Relaxed crystal structures

Cu4TeSe5 (Pmmn), relaxed in r2SCAN:
{"group": "Pmmn", "origin": 2, "cell": {"a": 7.708, "b": 8.28, "c": 6.568}, "sites": [["Cu", "4e", 0.25, 0.508, 0.006], ["Cu", "4f", 0.5176, 0.25, 0.5512], ["Te", "2a", 0.25, 0.25, 0.7714], ["Se", "2b", 0.25, 0.75, 0.2214], ["Se", "8g", 0.0021, 0.6061, 0.7727]]}

Y2Ni2Cu (Immm), relaxed in r2SCAN:
{"group": "Immm", "cell": {"a": 4.148, "b": 5.281, "c": 8.106}, "sites": [["Y", "4i", 0, 0, 0.2973], ["Ni", "4g", 0, 0.2673, 0], ["Cu", "2b", 0, 0.5, 0.5]]}

Y2Ni2Cu (Immm), relaxed in PBEsol:
{"group": "Immm", "cell": {"a": 4.119, "b": 5.211, "c": 8.042}, "sites": [["Y", "4i", 0, 0, 0.2979], ["Ni", "4g", 0, 0.266, 0], ["Cu", "2b", 0, 0.5, 0.5]]}

Y2Cu2Zn (Immm), relaxed in r2SCAN:
{"group": "Immm", "cell": {"a": 4.229, "b": 5.519, "c": 8.373}, "sites": [["Y", "4i", 0, 0, 0.2964], ["Cu", "4g", 0, 0.2719, 0], ["Zn", "2b", 0, 0.5, 0.5]]}

Y2Ag2Zn (Immm), no spin, relaxed in r2SCAN:
{"group": "Immm", "cell": {"a": 4.352, "b": 5.958, "c": 8.675}, "sites": [["Y", "4i", 0, 0, 0.2953], ["Ag", "4g", 0, 0.2678, 0], ["Zn", "2b", 0, 0.5, 0.5]]}

La (Im-3m), no spin, relaxed in r2SCAN:
{"group": "Im-3m", "cell": {"a": 4.247}, "sites": [["La", "2a", 0, 0, 0]]}
